Relaxed structures from a DFT study of a Si dangling bond (backed by one Ge, one O and one Si) near the interface of SiO2 on Si0.5Ge0.5(001) strained to Si

They can include metastable forms and reference structures, such as a clean host or a free molecule. Learned potentials proposed many of the starting structures, and made any amorphous part.

A reaction's end (Ge44H6O69Si89), relaxed in r2SCAN:
208
Lattice="10.8886 0 0 0 10.8886 0 0.5626 0.159 30.5215" pbc="T T T"
O 2.857 8.17 0.147
O 8.227 2.737 0.169
Si 1.569 1.315 0.291
Si 4.42 4.168 0.618
Si 1.679 7.112 0.595
Si 3.9 9.356 0.644
Si 7.231 1.555 0.758
Si 9.365 3.76 0.806
Si 7.534 7.372 0.775
Si 9.168 9.149 0.781
Ge 10.783 2.185 1.84
Si 2.856 5.46 1.853
Ge 5.629 8.26 1.922
Si 2.729 0.034 1.971
Si 8.313 5.493 2.02
Ge 0.151 8.255 1.993
Ge 5.685 2.797 2.068
Si 8.267 10.859 2.134
H 1.004 3.205 2.578
Ge 4.184 1.362 3.348
Ge 4.234 6.811 3.33
Ge 9.715 6.802 3.432
Si 1.516 9.568 3.44
Si 7.002 4.163 3.481
Si 1.721 4.253 3.519
Si 6.873 9.562 3.49
Ge 9.582 1.262 3.647
Si 2.936 2.748 4.84
Ge 5.557 5.445 4.849
Si 2.873 8.188 4.764
Si 8.309 8.202 4.802
Si 8.293 2.789 4.891
Ge 0.15 5.413 4.878
Ge 0.154 10.794 4.948
Ge 5.521 10.906 4.876
Ge 1.537 1.387 6.245
Ge 1.586 6.817 6.24
Ge 6.979 6.834 6.235
Si 4.156 9.517 6.237
Ge 6.952 1.392 6.27
Si 4.219 4.092 6.277
Si 9.66 4.064 6.287
Si 9.616 9.482 6.292
Si 8.302 5.42 7.638
Ge 5.577 8.217 7.648
Si 2.839 10.859 7.643
Ge 0.157 2.742 7.692
Ge 5.591 2.77 7.694
Si 2.873 5.414 7.67
Ge 0.149 8.163 7.662
Si 8.289 10.864 7.658
Ge 4.174 1.359 9.039
Ge 9.63 1.345 9.084
Si 1.548 4.078 9.079
Si 6.992 4.1 9.081
Ge 4.208 6.81 9.076
Ge 9.65 6.767 9.056
Si 1.511 9.529 9.061
Si 6.949 9.549 9.069
Si 8.298 8.171 10.413
Si 2.883 2.742 10.472
Si 8.308 2.756 10.491
Ge 5.605 5.419 10.489
Ge 11.033 5.381 10.474
Si 2.856 8.21 10.465
Ge 11.024 10.841 10.493
Ge 5.55 10.891 10.463
Si 9.595 9.481 11.834
Ge 1.559 1.354 11.875
Ge 6.911 1.404 11.888
Si 4.222 4.071 11.883
Si 9.665 4.064 11.903
Ge 1.542 6.78 11.858
Ge 7.007 6.815 11.885
Si 4.17 9.571 11.872
Ge 10.959 8.114 13.221
Ge 5.584 8.243 13.214
Si 8.214 10.805 13.185
Ge 11.068 2.724 13.284
Si 2.91 5.413 13.268
Si 8.341 5.414 13.301
Si 2.865 10.885 13.338
Ge 5.56 2.792 13.389
Ge 9.597 1.245 14.514
Ge 4.269 6.848 14.638
Si 1.459 9.437 14.567
Si 1.593 4.073 14.666
Si 6.911 9.538 14.683
Ge 4.172 1.391 14.838
Si 7.019 4.145 14.755
Ge 9.644 6.777 14.77
Si 10.934 10.717 15.864
Si 8.371 2.656 15.978
Si 2.805 8.165 15.981
Ge 11.129 5.384 16.101
Ge 5.816 5.706 16.131
Si 8.268 8.235 16.085
Si 3.023 2.99 16.232
Ge 5.614 10.881 16.193
O 1.086 0.893 16.552
Si 10.08 3.607 17.252
Si 7.315 1.159 17.431
Si 4.236 4.594 17.37
Si 1.834 6.574 17.402
Si 3.978 9.594 17.379
Si 9.442 9.75 17.375
Si 0.801 1.995 17.708
O 2.296 2.644 17.721
Ge 6.952 7.176 17.777
O 3.072 5.629 17.92
O 8.413 10.922 17.922
H 3.062 10.546 18.068
H 9.662 3.989 18.612
O 6.811 1.996 18.738
O 5.018 3.963 18.65
O 1.117 7.202 18.721
O 9.998 8.95 18.697
Si 5.354 8.543 18.899
O 11.194 1.174 19.012
Si 6.332 3.396 19.395
O 7.557 4.468 19.415
Si 10.64 7.656 19.445
O 9.602 6.399 19.464
Si 8.019 6.019 19.656
O 5.966 9.836 19.733
O 4.79 7.513 20.055
Si 10.931 1.227 20.604
O 5.876 3.106 20.901
O 11.04 8.123 20.938
O 9.348 1.191 20.996
O 0.705 2.596 21.11
O 7.75 6.317 21.243
Si 5.665 10.404 21.226
O 0.71 10.767 21.221
O 4.667 0.781 21.271
O 3.285 2.95 21.514
Si 4.742 2.329 21.743
Si 4.588 7.668 21.661
O 1.643 4.964 21.794
O 7.054 10.911 21.847
Si 10.936 9.438 21.872
Si 1.8 3.35 22.016
O 3.055 7.287 21.998
Si 8.609 0.268 22.12
O 4.964 9.198 22.06
O 9.359 9.723 22.131
O 5.539 6.673 22.5
Si 7.038 6.106 22.692
Si 2.32 6.066 22.764
O 7.003 4.549 23.156
O 5.235 2.503 23.277
O 0.79 9.165 23.268
O 1.486 2.875 23.526
O 8.749 0.978 23.556
O 3.445 5.259 23.605
O 1.231 6.635 23.801
O 7.758 6.965 23.863
Si 6.212 3.494 24.113
H 1.923 3.288 24.277
Si 0.676 8.025 24.402
O 10.04 7.799 24.82
Si 8.107 1.214 25.014
O 7.215 2.567 24.974
Si 3.909 5.135 25.139
O 5.317 4.355 25.151
Si 8.604 7.225 25.22
O 7.211 10.803 25.432
O 1.537 8.484 25.663
O 2.721 4.255 25.813
O 4.066 6.587 25.814
O 9.341 1.446 26.031
O 8.756 5.81 26.012
O 7.936 8.349 26.186
O 5.427 8.852 26.205
Si 6.88 9.556 26.425
H 2.795 10.579 26.37
O 0.788 2.689 26.657
Si 4.553 7.672 26.915
Si 2.136 9.368 26.872
Si 2.058 3.573 27.12
Si 10.189 2.234 27.151
O 9.396 3.615 27.504
Si 9.011 5.196 27.49
O 3.256 8.394 27.571
O 3.182 2.634 27.793
O 0.905 9.795 27.835
O 5.346 4.178 27.911
O 6.91 10.168 27.933
O 5.44 6.857 28.01
O 1.652 4.751 28.14
O 10.234 6.047 28.166
O 5.426 1.48 28.264
O 7.65 5.39 28.336
O 10.402 1.178 28.37
Si 4.609 2.852 28.512
Si 6.063 5.475 28.591
Si 6.148 0.227 29.003
Si 11.1 10.715 28.974
Si 0.6 5.543 29.069
O 1.419 6.736 29.794
O 9.983 9.822 29.751
O 5.063 10.226 29.812
H 7.82 7.295 29.861
O 7.233 0.858 30.015
O 1.336 0.201 30.053
O 4.451 3.186 30.09
O 10.87 4.529 30.153
O 5.797 5.417 30.2

A reaction's end (Ge44H6O69Si89), relaxed in HSE06:
208
Lattice="10.8886 0 0 0 10.8886 0 0.5626 0.159 30.5215" pbc="T T T"
O 2.873 8.147 0.155
O 8.376 2.664 0.275
Si 4.405 4.151 0.635
Si 1.702 7.073 0.601
Si 3.941 9.308 0.643
Si 1.326 1.218 0.714
Si 7.284 1.535 0.774
Si 7.514 7.341 0.781
Si 9.149 9.1 0.757
Si 9.447 3.775 0.858
Si 2.813 5.393 1.882
Si 8.315 5.487 2.016
Ge 0.144 8.221 1.974
Ge 5.63 8.219 1.955
Si 2.808 10.856 2.018
Ge 5.718 2.791 2.055
Si 8.282 10.813 2.124
Ge 0.116 2.621 2.179
Ge 4.211 6.76 3.32
Ge 4.215 1.379 3.365
Si 1.543 4.075 3.399
Ge 9.717 6.785 3.44
Si 1.492 9.539 3.446
Si 7.02 4.151 3.482
Si 6.885 9.547 3.492
Ge 9.624 1.258 3.564
Si 2.891 2.759 4.795
Ge 5.558 5.427 4.841
Si 2.881 8.168 4.753
Si 8.309 8.188 4.8
Si 8.324 2.758 4.859
Ge 0.179 5.387 4.856
Ge 0.146 10.8 4.937
Ge 5.533 10.892 4.874
Ge 1.552 1.377 6.229
Si 4.194 4.077 6.244
Ge 1.574 6.807 6.221
Ge 6.978 6.819 6.229
Si 4.157 9.505 6.224
Ge 6.966 1.388 6.251
Si 9.666 4.061 6.26
Si 9.611 9.479 6.279
Si 2.873 5.415 7.649
Si 8.305 5.401 7.621
Ge 0.151 8.162 7.643
Ge 5.579 8.209 7.636
Si 2.842 10.847 7.63
Si 8.291 10.86 7.648
Ge 0.161 2.738 7.668
Ge 5.588 2.768 7.659
Ge 4.183 1.353 9.016
Ge 9.651 6.761 9.033
Si 1.512 9.523 9.046
Ge 9.634 1.345 9.068
Si 1.549 4.076 9.057
Si 6.988 4.091 9.059
Ge 4.206 6.805 9.063
Si 6.951 9.545 9.055
Si 2.889 2.742 10.444
Si 8.301 8.167 10.392
Ge 5.555 10.889 10.449
Si 8.305 2.752 10.472
Ge 5.607 5.415 10.47
Ge 11.036 5.38 10.455
Si 2.854 8.207 10.451
Ge 11.026 10.838 10.475
Ge 1.541 6.779 11.848
Si 9.596 9.477 11.813
Ge 1.564 1.353 11.851
Ge 6.914 1.402 11.878
Si 4.222 4.069 11.862
Si 9.661 4.065 11.88
Ge 7.009 6.814 11.867
Si 4.166 9.571 11.853
Si 2.914 5.41 13.248
Ge 10.957 8.118 13.21
Ge 5.583 8.244 13.193
Si 8.221 10.798 13.169
Ge 11.069 2.726 13.255
Si 8.342 5.413 13.281
Si 2.866 10.885 13.32
Ge 5.557 2.793 13.372
Ge 9.608 1.244 14.494
Si 1.593 4.073 14.64
Ge 4.268 6.848 14.62
Si 1.461 9.445 14.556
Si 7.019 4.149 14.735
Si 6.911 9.537 14.664
Ge 4.168 1.391 14.823
Ge 9.637 6.778 14.755
Si 8.372 2.655 15.947
Si 10.933 10.718 15.857
Si 2.804 8.165 15.964
Ge 11.131 5.383 16.072
Ge 5.819 5.712 16.115
Si 8.252 8.229 16.073
Si 3.013 2.993 16.21
Ge 5.617 10.881 16.173
O 1.071 0.871 16.591
Si 10.076 3.608 17.221
Si 4.23 4.596 17.345
Si 9.43 9.745 17.35
Si 7.319 1.166 17.407
Si 1.83 6.573 17.382
Si 3.981 9.594 17.359
Si 0.796 2.005 17.713
O 2.288 2.656 17.695
Ge 6.943 7.178 17.779
O 3.069 5.63 17.894
O 8.414 10.928 17.893
H 3.065 10.548 18.042
O 5.023 3.967 18.619
H 9.638 4.014 18.567
O 6.818 2.015 18.706
O 1.107 7.198 18.697
O 9.995 8.945 18.666
Si 5.339 8.553 18.898
O 11.212 1.237 19.053
Si 6.328 3.402 19.375
O 7.549 4.476 19.42
Si 10.641 7.667 19.43
O 9.601 6.413 19.471
Si 8.022 6.023 19.658
O 5.934 9.849 19.733
O 4.768 7.531 20.053
Si 10.933 1.253 20.638
O 5.852 3.103 20.872
O 11.059 8.154 20.912
O 9.346 1.194 21.01
O 0.682 2.617 21.186
O 7.76 6.318 21.245
Si 5.65 10.411 21.229
O 0.712 10.789 21.242
O 4.658 0.79 21.292
O 3.269 2.974 21.522
Si 4.726 2.345 21.737
Si 4.585 7.676 21.66
O 7.053 10.896 21.836
O 1.608 4.974 21.921
Si 10.945 9.447 21.871
O 3.064 7.27 22.015
Si 8.606 0.255 22.114
Si 1.797 3.355 22.078
O 4.947 9.206 22.062
O 9.365 9.717 22.119
O 5.553 6.693 22.487
Si 7.043 6.114 22.688
Si 2.346 6.081 22.839
O 6.997 4.558 23.149
O 5.229 2.529 23.264
O 0.789 9.166 23.271
O 8.746 0.945 23.558
O 1.54 2.828 23.578
O 3.484 5.255 23.634
O 1.351 6.706 23.938
O 7.753 6.957 23.875
Si 6.217 3.499 24.103
H 1.979 3.244 24.324
Si 0.682 8.079 24.455
O 10.044 7.766 24.787
O 7.223 2.56 24.944
Si 8.106 1.208 25.007
O 5.345 4.346 25.171
Si 3.934 5.115 25.166
Si 8.609 7.225 25.219
O 7.203 10.81 25.446
O 2.757 4.211 25.827
O 4.069 6.565 25.844
O 1.397 8.648 25.766
O 9.339 1.451 26.02
O 8.757 5.827 26.036
O 7.963 8.37 26.174
O 5.451 8.83 26.221
Si 6.892 9.558 26.433
H 2.848 10.62 26.393
O 0.788 2.674 26.677
Si 4.561 7.662 26.926
Si 2.163 9.445 26.941
Si 10.178 2.233 27.148
Si 2.058 3.559 27.129
O 9.392 3.615 27.493
Si 9.003 5.194 27.505
O 3.264 8.401 27.554
O 3.159 2.626 27.847
O 5.331 4.16 27.932
O 6.919 10.173 27.937
O 5.429 6.841 28.03
O 1.643 4.76 28.112
O 1.097 9.942 28.056
O 10.217 6.031 28.205
O 5.408 1.462 28.28
O 7.634 5.367 28.339
O 10.363 1.174 28.367
Si 4.603 2.837 28.534
Si 6.051 5.459 28.606
Si 6.176 0.234 29.016
Si 0.605 5.527 29.074
Si 11.032 10.758 29.074
O 9.927 9.744 29.701
O 1.433 6.71 29.799
O 5.115 10.221 29.844
H 7.781 7.26 29.875
O 7.265 0.912 29.989
O 4.436 3.155 30.113
O 10.916 4.479 30.144
O 5.779 5.39 30.208
H 2.497 2.266 30.252
O 0.969 0.332 30.377

A reaction's end (Ge44H6O69Si89), relaxed in HSE06:
208
Lattice="10.8886 0 0 0 10.8886 0 0.5626 0.159 30.5215" pbc="T T T"
O 2.897 8.083 0.129
Si 1.509 1.341 0.306
O 8.408 2.633 0.314
Si 4.13 9.059 0.522
Si 4.387 4.161 0.641
Si 1.696 7.038 0.618
Si 7.294 1.52 0.789
Si 7.613 7.268 0.782
Si 9.172 9.095 0.754
Si 9.531 3.702 0.887
H 3.534 10.069 1.536
Si 2.806 5.381 1.914
Ge 5.715 2.798 2.047
Si 8.391 5.429 2.038
Ge 5.731 8.096 1.983
Ge 0.167 8.241 1.978
Ge 0.286 2.518 2.11
Si 8.3 10.803 2.13
Si 2.465 0.327 2.192
Ge 4.201 6.748 3.342
Ge 4.192 1.45 3.409
Si 1.523 4.07 3.418
Ge 9.669 1.282 3.524
Si 7.021 4.151 3.483
Ge 9.73 6.805 3.45
Si 1.466 9.553 3.495
Si 6.882 9.56 3.487
Si 8.339 2.756 4.837
Si 2.89 8.187 4.766
Si 8.302 8.199 4.806
Si 2.885 2.816 4.851
Ge 0.174 5.399 4.868
Ge 5.563 5.423 4.856
Ge 5.511 10.901 4.865
Ge 0.106 10.815 4.969
Ge 1.544 1.385 6.24
Ge 6.972 1.389 6.234
Ge 1.58 6.813 6.229
Ge 6.979 6.825 6.236
Si 4.158 9.519 6.239
Si 4.201 4.105 6.289
Si 9.659 4.065 6.26
Si 9.591 9.482 6.306
Si 8.303 5.404 7.627
Ge 0.151 8.167 7.649
Ge 5.581 8.217 7.645
Si 2.837 10.858 7.641
Ge 0.155 2.748 7.676
Ge 5.6 2.767 7.663
Si 2.873 5.438 7.678
Si 8.276 10.869 7.662
Ge 4.183 1.362 9.022
Ge 9.65 6.765 9.039
Ge 9.627 1.356 9.075
Si 1.545 4.085 9.067
Si 6.988 4.097 9.068
Ge 4.206 6.826 9.083
Si 1.507 9.532 9.055
Si 6.943 9.553 9.069
Si 8.299 8.172 10.397
Si 2.887 2.749 10.45
Si 8.303 2.761 10.483
Ge 5.605 5.421 10.478
Ge 11.031 5.386 10.465
Si 2.849 8.223 10.465
Ge 11.02 10.848 10.481
Ge 5.546 10.896 10.461
Si 9.592 9.484 11.819
Ge 1.561 1.36 11.856
Ge 6.91 1.409 11.884
Si 4.219 4.076 11.869
Si 9.659 4.072 11.891
Ge 1.538 6.786 11.854
Ge 7.007 6.819 11.873
Si 4.161 9.582 11.868
Ge 10.953 8.124 13.214
Ge 5.579 8.249 13.198
Si 8.216 10.803 13.174
Ge 11.067 2.731 13.262
Si 2.911 5.416 13.255
Si 8.338 5.42 13.289
Si 2.86 10.895 13.331
Ge 5.554 2.8 13.378
Ge 9.603 1.249 14.498
Si 1.59 4.079 14.647
Ge 4.265 6.854 14.626
Si 1.456 9.449 14.56
Si 7.015 4.154 14.741
Si 6.908 9.542 14.669
Ge 4.166 1.399 14.829
Ge 9.635 6.785 14.761
Si 10.93 10.724 15.859
Si 8.37 2.661 15.952
Si 2.799 8.17 15.967
Ge 11.127 5.387 16.078
Ge 5.816 5.717 16.12
Si 8.251 8.237 16.077
Si 3.012 3 16.215
Ge 5.613 10.886 16.177
O 1.073 0.881 16.579
Si 10.075 3.61 17.226
Si 7.315 1.169 17.409
Si 4.227 4.603 17.351
Si 1.827 6.578 17.386
Si 3.976 9.599 17.362
Si 9.428 9.752 17.354
Si 0.797 2.006 17.709
O 2.287 2.658 17.699
Ge 6.943 7.182 17.78
O 3.066 5.636 17.899
O 8.41 10.932 17.897
H 3.065 10.553 18.049
O 5.019 3.973 18.624
H 9.64 4.01 18.575
O 6.813 2.018 18.707
O 1.102 7.203 18.701
O 9.99 8.949 18.669
Si 5.338 8.555 18.895
O 11.211 1.223 19.04
Si 6.324 3.406 19.377
O 7.546 4.478 19.421
Si 10.636 7.67 19.432
O 9.597 6.415 19.474
Si 8.018 6.025 19.66
O 5.931 9.852 19.728
O 4.772 7.531 20.052
Si 10.927 1.253 20.624
O 5.848 3.105 20.874
O 11.051 8.157 20.914
O 9.339 1.196 20.989
O 0.673 2.622 21.162
O 7.754 6.319 21.248
Si 5.644 10.416 21.223
O 0.705 10.794 21.241
O 4.649 0.792 21.282
O 3.259 2.971 21.505
Si 4.715 2.346 21.729
Si 4.582 7.681 21.656
O 7.045 10.905 21.827
O 1.61 4.977 21.888
Si 10.936 9.453 21.87
O 3.059 7.278 22.004
Si 8.598 0.265 22.1
Si 1.787 3.359 22.055
O 4.943 9.211 22.057
O 9.356 9.726 22.115
O 5.548 6.701 22.49
Si 7.035 6.115 22.69
Si 2.338 6.083 22.815
O 6.98 4.558 23.148
O 5.207 2.531 23.26
O 0.778 9.171 23.27
O 8.738 0.968 23.538
O 1.521 2.84 23.556
O 3.474 5.261 23.619
O 1.327 6.696 23.904
O 7.75 6.951 23.877
Si 6.196 3.5 24.1
H 1.957 3.256 24.304
Si 0.677 8.07 24.441
O 10.042 7.764 24.792
O 7.2 2.558 24.939
Si 8.093 1.213 24.987
O 5.324 4.347 25.169
Si 3.914 5.119 25.154
Si 8.607 7.222 25.221
O 7.195 10.804 25.407
O 1.421 8.618 25.742
O 2.73 4.221 25.808
O 4.058 6.57 25.833
O 9.321 1.455 26.003
O 8.751 5.828 26.045
O 7.96 8.373 26.169
O 5.448 8.831 26.225
Si 6.891 9.564 26.411
H 2.834 10.614 26.386
O 0.765 2.681 26.665
Si 4.552 7.66 26.919
Si 2.152 9.434 26.926
Si 10.159 2.228 27.138
Si 2.038 3.565 27.113
O 9.37 3.608 27.493
Si 8.988 5.187 27.512
O 3.261 8.403 27.555
O 3.142 2.628 27.817
O 5.315 4.142 27.947
O 6.935 10.209 27.904
O 5.412 6.834 28.027
O 1.056 9.912 28.014
O 1.63 4.773 28.09
O 10.199 6.021 28.224
O 10.338 1.155 28.342
O 5.364 1.453 28.329
O 7.613 5.361 28.338
Si 4.556 2.835 28.556
Si 6.031 5.447 28.606
Si 6.192 0.238 29.005
Si 0.594 5.508 29.078
Si 11.023 10.746 29.053
O 9.919 9.737 29.699
O 1.418 6.685 29.823
O 5.167 10.147 29.814
H 7.813 7.22 29.886
O 7.264 0.908 29.997
O 4.372 3.191 30.123
O 10.914 4.447 30.134
O 5.757 5.403 30.211
O 0.985 0.324 30.332
